Relaxed surfaces of YAlFe11 (P4/nmm)

Miller indices refer to the conventional cell with roughly a = 4.1 Å, c = 20.6 Å. A slab's termination, or an adsorbate's site, needn't be the most stable one. Unless it was free, the lattice is the bulk crystal's, which may come from another functional.

A (001) slab (2 Al, 22 Fe and 2 Y atoms, net moment 56.3 μB), relaxed in r2SCAN:
26
Lattice="4.1547 0 0 0 4.1547 0 0 0 33.591" pbc="T T F"
Y 3.116 3.116 7.856
Al 1.039 1.039 8.564
Fe 3.116 1.039 9.944
Fe 1.039 3.116 9.944
Fe 3.116 3.116 11.239
Fe 1.039 1.039 11.265
Fe 3.116 1.039 12.652
Fe 1.039 3.116 12.652
Fe 1.039 1.039 14.033
Fe 3.116 3.116 14.031
Fe 3.116 1.039 15.411
Fe 1.039 3.116 15.411
Fe 1.039 1.039 16.797
Fe 3.116 3.116 16.794
Fe 3.116 1.039 18.18
Fe 1.039 3.116 18.18
Fe 1.039 1.039 19.559
Fe 3.116 3.116 19.558
Fe 3.116 1.039 20.939
Fe 1.039 3.116 20.939
Fe 3.116 3.116 22.326
Fe 1.039 1.039 22.352
Fe 3.116 1.039 23.647
Fe 1.039 3.116 23.647
Al 3.116 3.116 25.027
Y 1.039 1.039 25.735

A (100) slab (6 Al, 66 Fe and 6 Y atoms, net moment 175.7 μB), relaxed in r2SCAN:
78
Lattice="4.1547 0 0 0 20.646 0 0 0 25.6866" pbc="T T F"
Al 1.039 12.408 7.414
Y 1.039 8.955 7.466
Fe 3.116 13.832 7.65
Fe 3.116 6.818 7.698
Fe 1.039 15.143 7.722
Fe 1.039 0.024 7.805
Fe 3.116 1.411 7.805
Fe 1.039 2.76 7.811
Fe 3.116 4.161 7.783
Fe 1.039 5.52 7.765
Fe 3.116 16.523 7.759
Fe 1.039 17.923 7.779
Fe 3.116 19.269 7.803
Y 3.116 11.487 9.521
Fe 1.039 13.731 9.618
Fe 1.039 6.939 9.66
Al 3.116 8.343 9.665
Fe 3.116 15.05 9.727
Fe 3.116 0.013 9.814
Fe 1.039 1.408 9.826
Fe 3.116 2.805 9.816
Fe 1.039 4.201 9.807
Fe 3.116 5.609 9.782
Fe 1.039 16.473 9.769
Fe 3.116 17.865 9.799
Fe 1.039 19.264 9.812
Al 1.039 12.322 11.719
Fe 3.116 13.719 11.73
Fe 1.039 0.005 11.838
Fe 3.116 1.417 11.839
Fe 1.039 2.818 11.845
Fe 1.039 5.664 11.829
Fe 3.116 6.955 11.818
Y 1.039 9.12 11.797
Fe 1.039 15.019 11.789
Fe 3.116 16.428 11.816
Fe 1.039 17.84 11.82
Fe 3.116 19.241 11.827
Fe 3.116 4.223 11.851
Fe 1.039 16.422 13.836
Fe 3.116 17.828 13.841
Fe 1.039 19.229 13.848
Fe 3.116 20.641 13.848
Fe 1.039 1.405 13.86
Fe 3.116 2.806 13.866
Fe 1.039 4.218 13.87
Fe 3.116 5.627 13.898
Y 3.116 11.526 13.89
Fe 1.039 13.691 13.869
Fe 3.116 14.982 13.858
Fe 1.039 6.927 13.956
Al 3.116 8.324 13.968
Fe 3.116 1.382 15.875
Fe 1.039 2.781 15.888
Fe 3.116 4.173 15.918
Fe 1.039 15.037 15.905
Fe 3.116 16.445 15.88
Fe 1.039 17.841 15.87
Fe 3.116 19.238 15.861
Fe 1.039 20.633 15.873
Fe 1.039 5.596 15.96
Al 1.039 12.303 16.021
Fe 3.116 13.707 16.027
Fe 3.116 6.915 16.068
Y 1.039 9.159 16.165
Fe 1.039 1.377 17.884
Fe 3.116 2.723 17.908
Fe 1.039 4.123 17.928
Fe 3.116 15.126 17.922
Fe 1.039 16.485 17.903
Fe 3.116 17.886 17.876
Fe 1.039 19.235 17.882
Fe 3.116 20.622 17.882
Fe 3.116 5.503 17.964
Fe 1.039 6.814 18.037
Fe 1.039 13.828 17.988
Y 3.116 11.691 18.22
Al 3.116 8.238 18.273

A (113) slab (8 Al, 88 Fe and 8 Y atoms, net moment 237.8 μB), relaxed in r2SCAN:
104
Lattice="5.8756 0 0 2.9378 22.4484 0 0 0 26.0737" pbc="T T F"
Fe 1.55 11.779 7.608
Fe 4.325 11.779 7.608
Y 2.938 9.239 7.928
Fe 2.938 15.948 8.041
Fe 5.876 15.933 8.049
Al 5.876 9.877 8.183
Fe 4.409 20.307 8.463
Fe 7.342 20.307 8.463
Fe 4.391 14.065 8.691
Fe 7.36 14.065 8.691
Fe 5.876 2.089 8.766
Fe 2.938 2.171 8.79
Fe 2.938 18.416 9.061
Fe 5.876 18.414 9.059
Fe 5.876 12.204 9.437
Fe 1.482 0.299 9.496
Fe 4.394 0.299 9.496
Al 5.876 4.602 9.458
Fe 2.938 12.175 9.465
Fe 4.405 16.562 9.826
Fe 7.346 16.562 9.826
Y 2.938 5.304 9.853
Fe 1.417 10.309 10.226
Fe 4.459 10.309 10.226
Fe 2.938 20.928 10.249
Fe 5.876 20.922 10.256
Fe 1.454 2.818 10.48
Fe 4.422 2.818 10.48
Y 5.876 7.634 10.478
Fe 2.938 14.708 10.595
Fe 5.876 14.714 10.587
Al 2.938 8.383 10.854
Fe 4.405 19.081 10.98
Fe 7.346 19.081 10.98
Fe 4.413 12.862 11.344
Fe 7.339 12.862 11.344
Fe 2.938 1.053 11.402
Fe 5.876 1.069 11.395
Fe 2.938 17.25 11.733
Fe 5.876 17.252 11.729
Fe 2.938 10.976 12.035
Fe 5.876 10.987 12.052
Fe 4.402 21.658 12.143
Fe 7.349 21.658 12.143
Al 2.938 3.548 12.399
Fe 4.407 15.407 12.472
Fe 7.344 15.407 12.472
Y 5.876 4.344 12.647
Fe 1.478 9.185 12.756
Fe 4.398 9.185 12.756
Fe 2.938 19.807 12.864
Fe 5.876 19.799 12.859
Fe 2.938 13.556 13.209
Fe 5.876 13.564 13.214
Fe 1.46 1.729 13.317
Fe 4.415 1.729 13.317
Y 2.938 6.571 13.427
Fe 4.407 17.956 13.601
Fe 7.344 17.956 13.601
Al 5.876 7.367 13.675
Fe 4.402 11.705 13.931
Fe 7.349 11.705 13.931
Fe 2.938 22.387 14.039
Fe 5.876 22.376 14.022
Fe 2.938 16.112 14.341
Fe 5.876 16.111 14.344
Fe 2.938 9.845 14.679
Fe 5.876 9.861 14.671
Fe 4.413 20.501 14.73
Fe 7.339 20.501 14.73
Fe 4.405 14.282 15.094
Fe 7.346 14.282 15.094
Al 5.876 2.532 15.22
Fe 5.876 18.649 15.486
Fe 2.938 18.655 15.479
Y 2.938 3.281 15.596
Fe 1.484 8.096 15.594
Fe 4.392 8.096 15.594
Fe 1.521 0.605 15.847
Fe 4.355 0.605 15.847
Fe 2.938 12.435 15.825
Fe 5.876 12.441 15.818
Y 5.876 5.61 16.221
Fe 4.405 16.801 16.248
Fe 7.346 16.801 16.248
Al 2.938 6.312 16.616
Fe 1.456 10.616 16.578
Fe 4.42 10.616 16.578
Fe 2.938 21.188 16.608
Fe 5.876 21.159 16.637
Fe 2.938 14.947 17.013
Fe 5.876 14.949 17.015
Fe 5.876 8.744 17.284
Fe 2.938 8.825 17.308
Fe 4.391 19.298 17.383
Fe 7.36 19.298 17.383
Fe 4.409 13.056 17.611
Fe 7.342 13.056 17.611
Al 2.938 1.038 17.89
Fe 2.938 17.415 18.033
Fe 5.876 17.43 18.024
Y 5.876 1.676 18.146
Fe 4.325 21.584 18.465
Fe 7.426 21.584 18.465

A (101) slab (6 Al, 66 Fe and 6 Y atoms, net moment 175.8 μB), relaxed in r2SCAN with the first 32 atoms held:
78
Lattice="4.1547 0 0 0 21.0598 0 0 0 28.7415" pbc="T T F"
Fe 1.039 12.101 12.003
Fe 3.116 2.224 12.135
Fe 3.116 13.373 12.259
Fe 1.039 3.589 12.409
Fe 1.039 14.738 12.534
Fe 3.116 4.86 12.665
Fe 3.116 16.094 12.807
Al 1.039 6.253 12.945
Fe 1.039 17.447 13.079
Fe 3.116 18.806 13.353
Y 1.039 9.43 13.585
Fe 1.039 20.165 13.626
Fe 3.116 0.459 13.898
Fe 3.116 11.692 14.04
Fe 1.039 1.814 14.171
Fe 1.039 12.936 14.29
Fe 3.116 3.206 14.451
Fe 3.116 14.328 14.57
Fe 1.039 4.45 14.702
Fe 1.039 15.683 14.843
Fe 3.116 17.037 15.116
Y 3.116 6.712 15.157
Fe 1.039 18.396 15.389
Fe 3.116 19.755 15.662
Al 3.116 9.889 15.796
Fe 1.039 0.048 15.935
Fe 1.039 11.282 16.076
Fe 3.116 1.404 16.208
Fe 3.116 12.553 16.332
Fe 1.039 2.769 16.482
Fe 1.039 13.918 16.607
Fe 3.116 4.041 16.738
Al 3.116 11.771 7.436
Fe 1.039 12.992 8.024
Fe 3.116 14.283 8.252
Fe 1.039 15.596 8.57
Fe 3.116 16.955 8.831
Fe 1.039 18.268 9.103
Y 1.039 10.405 9.36
Fe 3.116 19.622 9.37
Fe 1.039 20.973 9.641
Fe 3.116 1.232 9.892
Fe 3.116 12.53 9.878
Fe 1.039 2.61 10.159
Fe 1.039 13.788 10.249
Fe 3.116 3.952 10.454
Fe 3.116 15.166 10.53
Fe 1.039 5.245 10.625
Fe 1.039 16.516 10.817
Y 3.116 7.409 10.963
Fe 3.116 17.866 11.086
Fe 1.039 19.218 11.357
Al 3.116 10.689 11.648
Fe 3.116 20.57 11.628
Fe 1.039 0.863 11.89
Fe 3.116 15.279 16.851
Al 1.039 5.453 17.093
Fe 1.039 16.632 17.114
Fe 3.116 17.984 17.385
Fe 1.039 19.336 17.656
Y 1.039 8.733 17.779
Fe 3.116 20.686 17.924
Fe 3.116 10.897 18.116
Fe 1.039 0.976 18.211
Fe 1.039 12.19 18.287
Fe 3.116 2.354 18.493
Fe 3.116 13.533 18.583
Fe 1.039 14.911 18.849
Fe 1.039 3.612 18.863
Fe 3.116 16.229 19.101
Y 3.116 5.737 19.382
Fe 1.039 17.58 19.371
Fe 3.116 18.934 19.639
Fe 1.039 20.247 19.911
Fe 3.116 0.546 20.172
Fe 1.039 1.859 20.49
Fe 3.116 3.15 20.717
Al 1.039 4.371 21.306

A (110) slab (8 Al, 88 Fe and 8 Y atoms, net moment 240.7 μB), relaxed in r2SCAN with the first 52 atoms held:
104
Lattice="5.8756 0 0 0 20.646 0 0 0 25.5822" pbc="T T F"
Fe 0 0 10.588
Fe 2.938 0 10.588
Fe 0 2.767 10.588
Fe 2.938 2.767 10.588
Fe 2.938 5.542 10.588
Fe 0 5.57 10.588
Al 2.938 8.26 10.588
Y 0 9.145 10.588
Y 2.938 11.5 10.588
Al 0 12.386 10.588
Fe 0 15.104 10.588
Fe 2.938 15.076 10.588
Fe 0 17.879 10.588
Fe 2.938 17.879 10.588
Fe 1.469 1.386 12.057
Fe 4.407 1.386 12.057
Fe 1.469 4.15 12.057
Fe 4.407 4.15 12.057
Fe 1.469 6.839 12.057
Fe 4.407 6.839 12.057
Fe 1.469 13.807 12.057
Fe 4.407 13.807 12.057
Fe 1.469 16.496 12.057
Fe 4.407 16.496 12.057
Fe 1.469 19.26 12.057
Fe 4.407 19.26 12.057
Fe 0 0 13.526
Fe 2.938 0 13.526
Fe 0 2.767 13.526
Fe 2.938 2.767 13.526
Fe 0 5.542 13.526
Fe 2.938 5.57 13.526
Al 0 8.26 13.526
Y 2.938 9.145 13.526
Y 0 11.5 13.526
Al 2.938 12.386 13.526
Fe 0 15.076 13.526
Fe 2.938 15.104 13.526
Fe 0 17.879 13.526
Fe 2.938 17.879 13.526
Fe 1.469 1.386 14.994
Fe 4.407 1.386 14.994
Fe 1.469 4.15 14.994
Fe 4.407 4.15 14.994
Fe 1.469 6.839 14.994
Fe 4.407 6.839 14.994
Fe 1.469 13.807 14.994
Fe 4.407 13.807 14.994
Fe 1.469 16.496 14.994
Fe 4.407 16.496 14.994
Fe 1.469 19.26 14.994
Fe 4.407 19.26 14.994
Al 0 8.263 7.542
Al 2.938 12.383 7.542
Y 2.938 9.103 7.616
Y 0 11.543 7.616
Fe 2.938 5.624 7.745
Fe 0 15.022 7.745
Fe 2.938 0.01 7.769
Fe 0 2.78 7.779
Fe 2.938 2.803 7.782
Fe 0 5.564 7.771
Fe 2.938 15.082 7.771
Fe 0 17.843 7.782
Fe 2.938 17.866 7.779
Fe 0 20.636 7.769
Fe 1.469 1.388 9.128
Fe 4.407 1.388 9.128
Fe 1.471 4.167 9.14
Fe 4.404 4.167 9.14
Fe 1.468 6.903 9.051
Fe 4.408 6.903 9.051
Fe 1.47 13.743 9.051
Fe 4.405 13.743 9.051
Fe 1.467 16.479 9.14
Fe 4.409 16.479 9.14
Fe 1.469 19.258 9.128
Fe 4.406 19.258 9.128
Fe 0 5.505 16.442
Fe 2.938 5.516 16.449
Fe 0 15.13 16.449
Fe 2.938 15.141 16.442
Fe 0 0.004 16.456
Fe 0 2.755 16.457
Fe 2.938 2.754 16.456
Fe 0 17.892 16.456
Fe 2.938 17.891 16.457
Fe 2.938 20.642 16.456
Al 2.938 8.246 16.564
Y 0 9.015 16.598
Y 2.938 11.631 16.598
Al 0 12.4 16.564
Fe 1.472 1.353 17.864
Fe 4.403 1.353 17.864
Fe 1.468 4.052 17.871
Fe 4.408 4.052 17.871
Fe 1.401 6.681 17.885
Fe 4.474 6.681 17.885
Fe 1.536 13.965 17.885
Fe 4.339 13.965 17.885
Fe 1.47 16.594 17.871
Fe 4.405 16.594 17.871
Fe 1.465 19.293 17.864
Fe 4.41 19.293 17.864

A (102) slab (6 Al, 66 Fe and 6 Y atoms, net moment 174 μB), relaxed in r2SCAN with the first 48 atoms held:
78
Lattice="4.1547 0 0 0 22.2553 0 0 0 31.1034" pbc="T T F"
Fe 1.039 10.094 12.035
Fe 3.116 15.928 12.144
Fe 1.039 21.839 12.283
Fe 3.116 11.297 12.519
Fe 1.039 17.214 12.661
Fe 3.116 0.901 12.813
Fe 1.039 12.589 13.039
Y 1.039 7.179 13.101
Fe 3.116 18.5 13.179
Fe 1.039 2.079 13.287
Fe 3.116 13.872 13.555
Fe 1.039 19.78 13.694
Fe 3.116 9.318 13.962
Y 3.116 4.218 14.148
Fe 1.039 15.153 14.071
Fe 3.116 21.064 14.21
Fe 1.039 10.496 14.436
Fe 3.116 16.439 14.588
Fe 1.039 0.1 14.73
Fe 3.116 11.813 14.966
Fe 1.039 17.724 15.106
Fe 3.116 1.303 15.214
Al 3.116 7.225 15.358
Fe 1.039 13.096 15.482
Fe 3.116 19.005 15.621
Al 1.039 2.621 15.745
Fe 1.039 8.543 15.889
Fe 3.116 14.377 15.998
Fe 1.039 20.288 16.137
Fe 3.116 9.746 16.373
Fe 1.039 15.663 16.515
Fe 3.116 21.605 16.668
Fe 1.039 11.038 16.893
Y 1.039 5.627 16.955
Fe 3.116 16.949 17.033
Fe 1.039 0.527 17.142
Fe 3.116 12.321 17.409
Fe 1.039 18.229 17.548
Fe 3.116 7.767 17.816
Fe 1.039 13.601 17.925
Y 3.116 2.667 18.003
Fe 3.116 19.512 18.065
Fe 1.039 8.945 18.29
Fe 3.116 14.887 18.442
Fe 1.039 20.804 18.584
Fe 3.116 10.262 18.82
Fe 1.039 16.173 18.96
Fe 3.116 22.007 19.069
Al 3.116 10.675 7.507
Fe 1.039 11.857 8.159
Fe 3.116 12.96 8.771
Y 1.039 9.106 9.186
Fe 1.039 14.197 9.273
Fe 3.116 15.471 9.772
Fe 3.116 10.915 10.057
Fe 1.039 16.695 10.29
Fe 1.039 12.091 10.586
Fe 3.116 17.987 10.788
Fe 3.116 13.39 11.152
Fe 1.039 19.273 11.308
Al 3.116 8.811 11.467
Fe 1.039 14.652 11.666
Fe 3.116 20.514 11.824
Fe 1.039 11.587 19.279
Fe 3.116 17.449 19.438
Al 1.039 1.034 19.636
Fe 3.116 12.828 19.795
Fe 1.039 18.711 19.951
Fe 1.039 14.114 20.316
Fe 3.116 20.01 20.517
Fe 3.116 15.406 20.814
Fe 1.039 21.186 21.047
Fe 1.039 16.63 21.332
Fe 3.116 17.905 21.83
Y 3.116 0.74 21.917
Fe 1.039 19.141 22.332
Fe 3.116 20.244 22.944
Al 1.039 21.426 23.597

A (111) slab (8 Al, 88 Fe and 8 Y atoms, net moment 240.7 μB), relaxed in r2SCAN with the first 42 atoms held:
104
Lattice="5.8756 0 0 2.9378 20.8539 0 0 0 26.5442" pbc="T T F"
Fe 4.407 15.504 11.038
Fe 7.344 15.504 11.038
Al 5.876 7.143 11.332
Fe 4.407 18.24 11.428
Fe 7.344 18.24 11.428
Y 2.938 8.02 11.457
Fe 1.469 0.131 11.818
Fe 4.407 0.131 11.818
Y 5.876 10.351 11.789
Al 2.938 11.228 11.914
Fe 1.469 2.867 12.208
Fe 4.407 2.867 12.208
Fe 2.938 13.919 12.297
Fe 5.876 13.891 12.293
Fe 1.469 5.529 12.586
Fe 4.407 5.529 12.586
Fe 2.938 16.666 12.688
Fe 5.876 16.666 12.687
Fe 2.938 19.406 13.077
Fe 5.876 19.405 13.077
Fe 2.938 1.29 13.467
Fe 5.876 1.291 13.467
Fe 4.407 12.428 13.568
Fe 7.344 12.428 13.568
Fe 2.938 4.038 13.858
Fe 5.876 4.066 13.862
Fe 4.407 15.09 13.947
Fe 7.344 15.09 13.947
Al 2.938 6.729 14.241
Fe 4.407 17.826 14.336
Fe 7.344 17.826 14.336
Y 5.876 7.606 14.366
Y 2.938 9.937 14.697
Fe 4.407 20.571 14.727
Fe 7.344 20.571 14.727
Al 5.876 10.814 14.822
Fe 1.469 2.453 15.116
Fe 4.407 2.453 15.116
Fe 2.938 13.478 15.201
Fe 5.876 13.505 15.205
Fe 1.469 5.115 15.495
Fe 4.407 5.115 15.495
Fe 2.938 2.171 7.848
Fe 5.875 2.188 7.847
Fe 4.342 13.325 7.906
Fe 7.409 13.325 7.906
Fe 2.937 4.853 8.178
Fe 5.875 4.925 8.173
Fe 4.419 16 8.225
Fe 7.332 16 8.226
Al 2.935 7.524 8.298
Y 5.873 8.303 8.487
Fe 4.412 18.681 8.583
Fe 7.339 18.68 8.583
Y 2.938 10.763 8.754
Fe 1.465 0.501 8.914
Fe 4.41 0.501 8.914
Al 5.876 11.533 8.872
Fe 1.466 3.271 9.369
Fe 4.408 3.271 9.369
Fe 2.938 14.384 9.423
Fe 5.876 14.351 9.413
Fe 1.479 5.995 9.642
Fe 4.395 5.996 9.642
Fe 2.938 17.095 9.787
Fe 5.875 17.092 9.793
Fe 2.938 19.802 10.174
Fe 5.875 19.807 10.176
Fe 2.938 1.678 10.583
Fe 5.876 1.678 10.584
Fe 4.399 12.795 10.562
Fe 7.352 12.795 10.562
Fe 2.938 4.49 10.987
Fe 5.875 4.473 10.987
Fe 2.938 16.252 15.554
Fe 5.876 16.254 15.553
Fe 2.938 19.017 15.962
Fe 5.876 19.018 15.962
Fe 2.938 0.886 16.376
Fe 5.876 0.886 16.373
Fe 4.402 11.96 16.536
Fe 7.351 11.959 16.536
Fe 2.938 3.6 16.742
Fe 5.876 3.614 16.749
Fe 4.409 14.68 16.819
Fe 7.342 14.68 16.818
Al 5.875 6.312 17.242
Fe 4.407 17.427 17.184
Fe 7.345 17.427 17.184
Y 2.938 7.084 17.39
Y 5.877 9.6 17.631
Fe 4.405 20.18 17.636
Fe 7.347 20.18 17.635
Al 2.94 10.401 17.843
Fe 1.466 1.977 17.961
Fe 4.41 1.977 17.96
Fe 5.876 13.038 18.01
Fe 2.938 13.102 17.998
Fe 1.537 4.581 18.322
Fe 4.338 4.581 18.322
Fe 2.937 15.815 18.355
Fe 5.876 15.797 18.353
Fe 2.938 18.51 18.713
Fe 5.876 18.506 18.711

A (111) slab (8 Al, 88 Fe and 8 Y atoms, net moment 239.5 μB), relaxed in r2SCAN:
104
Lattice="5.8756 0 0 2.9378 20.8539 0 0 0 26.9339" pbc="T T F"
Fe 2.938 20.35 7.891
Fe 5.876 2.143 8.335
Fe 2.938 2.183 8.289
Fe 4.324 13.366 8.268
Fe 7.427 13.366 8.268
Fe 2.938 4.84 8.612
Fe 5.876 4.897 8.616
Fe 4.433 16.035 8.602
Fe 7.318 16.035 8.602
Al 2.938 7.495 8.678
Y 5.876 8.269 8.863
Y 2.938 10.73 9.047
Fe 4.429 18.704 8.976
Fe 7.322 18.704 8.976
Al 5.876 11.534 9.131
Fe 1.524 0.526 9.407
Fe 4.351 0.526 9.407
Fe 1.48 3.296 9.845
Fe 4.396 3.296 9.845
Fe 2.938 14.435 9.794
Fe 5.876 14.377 9.771
Fe 1.478 6.003 10.066
Fe 4.398 6.003 10.066
Fe 2.938 17.096 10.195
Fe 5.876 17.113 10.202
Fe 2.938 19.817 10.612
Fe 5.876 19.805 10.659
Fe 4.386 12.767 10.839
Fe 7.365 12.767 10.839
Fe 2.938 1.722 11.072
Fe 5.876 1.731 11.075
Fe 4.414 15.498 11.445
Fe 7.337 15.498 11.445
Fe 2.938 4.539 11.459
Fe 5.876 4.514 11.455
Al 5.876 7.163 11.749
Y 2.938 7.97 11.826
Fe 4.404 18.235 11.853
Fe 7.347 18.235 11.853
Y 5.876 10.363 12.037
Al 2.938 11.188 12.173
Fe 1.467 0.145 12.262
Fe 4.409 0.145 12.262
Fe 5.876 13.826 12.582
Fe 2.938 13.855 12.592
Fe 1.465 2.931 12.698
Fe 4.411 2.931 12.698
Fe 1.453 5.602 13.09
Fe 4.422 5.602 13.09
Fe 2.938 16.645 13.058
Fe 5.876 16.644 13.055
Fe 2.938 19.407 13.462
Fe 5.876 19.404 13.472
Fe 4.422 12.355 13.844
Fe 7.329 12.355 13.844
Fe 2.938 1.312 13.876
Fe 5.876 1.313 13.878
Fe 4.411 15.026 14.236
Fe 7.34 15.026 14.236
Fe 2.938 4.102 14.342
Fe 5.876 4.131 14.352
Fe 4.409 17.812 14.672
Fe 7.342 17.812 14.672
Al 2.938 6.769 14.76
Y 5.876 7.594 14.897
Y 2.938 9.987 15.108
Fe 4.409 20.576 15.081
Fe 7.342 20.576 15.081
Al 5.876 10.794 15.185
Fe 1.462 2.459 15.489
Fe 4.414 2.459 15.489
Fe 2.938 13.418 15.475
Fe 5.876 13.443 15.479
Fe 2.938 16.235 15.862
Fe 5.876 16.226 15.859
Fe 1.489 5.19 16.095
Fe 4.386 5.19 16.095
Fe 2.938 19.006 16.275
Fe 5.876 18.994 16.322
Fe 5.876 0.844 16.732
Fe 2.938 0.861 16.739
Fe 4.398 11.954 16.868
Fe 7.353 11.954 16.868
Fe 2.938 3.522 17.14
Fe 4.396 14.661 17.089
Fe 7.356 14.661 17.089
Fe 5.876 3.58 17.163
Fe 4.351 17.431 17.527
Fe 7.4 17.431 17.527
Al 5.876 6.422 17.803
Y 2.938 7.227 17.887
Fe 4.384 20.106 17.958
Fe 7.367 20.106 17.958
Y 5.876 9.688 18.07
Fe 1.442 1.922 18.331
Fe 4.433 1.922 18.331
Al 2.938 10.462 18.256
Fe 2.938 13.117 18.322
Fe 5.876 13.06 18.318
Fe 2.938 15.774 18.645
Fe 5.876 15.814 18.599
Fe 1.552 4.591 18.666
Fe 4.324 4.591 18.666
Fe 5.876 18.461 19.043

A (112) slab (8 Al, 88 Fe and 8 Y atoms, net moment 239.5 μB), relaxed in r2SCAN:
104
Lattice="5.8756 0 0 0 21.4657 0 0 0 26.3941" pbc="T T F"
Fe 0 4.826 7.903
Fe 2.938 4.907 7.916
Fe 1.471 0.58 8.2
Fe 4.405 0.58 8.2
Al 0 7.433 8.28
Fe 0 17.673 8.36
Fe 2.938 17.673 8.354
Y 2.938 8.181 8.571
Fe 1.367 13.292 8.573
Fe 4.509 13.292 8.573
Fe 1.477 3.139 8.87
Fe 4.398 3.139 8.87
Y 0 10.589 9.027
Fe 0 20.254 9.045
Fe 2.938 20.255 9.047
Al 2.938 11.386 9.212
Fe 1.476 15.874 9.206
Fe 4.399 15.874 9.206
Fe 1.452 5.785 9.491
Fe 4.423 5.785 9.491
Fe 0 1.442 9.884
Fe 2.938 1.438 9.887
Fe 1.469 18.512 10.042
Fe 4.406 18.512 10.042
Fe 2.938 14.111 10.196
Fe 0 14.17 10.242
Fe 2.938 4.138 10.643
Fe 0 4.159 10.648
Fe 1.467 21.172 10.854
Fe 4.408 21.172 10.854
Fe 0 16.772 11.024
Fe 2.938 16.767 11.017
Fe 1.441 12.395 11.052
Fe 4.435 12.395 11.052
Al 2.938 6.739 11.292
Y 0 7.544 11.466
Fe 1.47 2.42 11.669
Fe 4.405 2.42 11.669
Fe 0 19.448 11.836
Fe 2.938 19.45 11.835
Y 2.938 9.868 11.949
Fe 1.48 15.03 12.017
Fe 4.395 15.03 12.017
Al 0 10.665 12.182
Fe 1.479 5.024 12.411
Fe 4.396 5.024 12.411
Fe 0 0.672 12.628
Fe 2.938 0.673 12.623
Fe 1.471 17.709 12.799
Fe 4.404 17.709 12.799
Fe 2.938 13.237 12.927
Fe 0 13.264 12.943
Fe 0 3.377 13.452
Fe 2.938 3.404 13.467
Fe 1.471 20.397 13.595
Fe 4.404 20.397 13.595
Fe 0 15.969 13.766
Fe 2.938 15.968 13.771
Fe 1.479 11.617 13.983
Fe 4.396 11.617 13.983
Al 0 5.976 14.212
Fe 1.48 1.611 14.377
Fe 4.395 1.611 14.377
Y 2.938 6.773 14.445
Fe 0 18.658 14.558
Fe 2.938 18.657 14.559
Fe 1.47 14.221 14.725
Fe 4.405 14.221 14.725
Y 0 9.097 14.928
Al 2.938 9.902 15.102
Fe 1.441 4.246 15.342
Fe 4.435 4.246 15.342
Fe 0 21.335 15.37
Fe 2.938 21.339 15.377
Fe 1.467 16.935 15.54
Fe 4.408 16.935 15.54
Fe 0 12.482 15.746
Fe 2.938 12.503 15.752
Fe 0 2.471 16.152
Fe 2.938 2.53 16.199
Fe 1.469 19.595 16.352
Fe 4.406 19.595 16.352
Fe 0 15.199 16.51
Fe 2.938 15.203 16.507
Fe 1.452 10.856 16.903
Fe 4.423 10.856 16.903
Fe 1.476 0.767 17.188
Fe 4.399 0.767 17.188
Al 2.938 5.255 17.182
Fe 0 17.852 17.349
Fe 2.938 17.851 17.347
Y 0 6.052 17.367
Fe 1.477 13.502 17.524
Fe 4.398 13.502 17.524
Fe 1.367 3.349 17.821
Fe 4.509 3.349 17.821
Y 2.938 8.46 17.823
Fe 0 20.434 18.034
Fe 2.938 20.434 18.04
Al 0 9.208 18.114
Fe 1.471 16.061 18.194
Fe 4.405 16.061 18.194
Fe 2.938 11.734 18.478
Fe 0 11.815 18.491
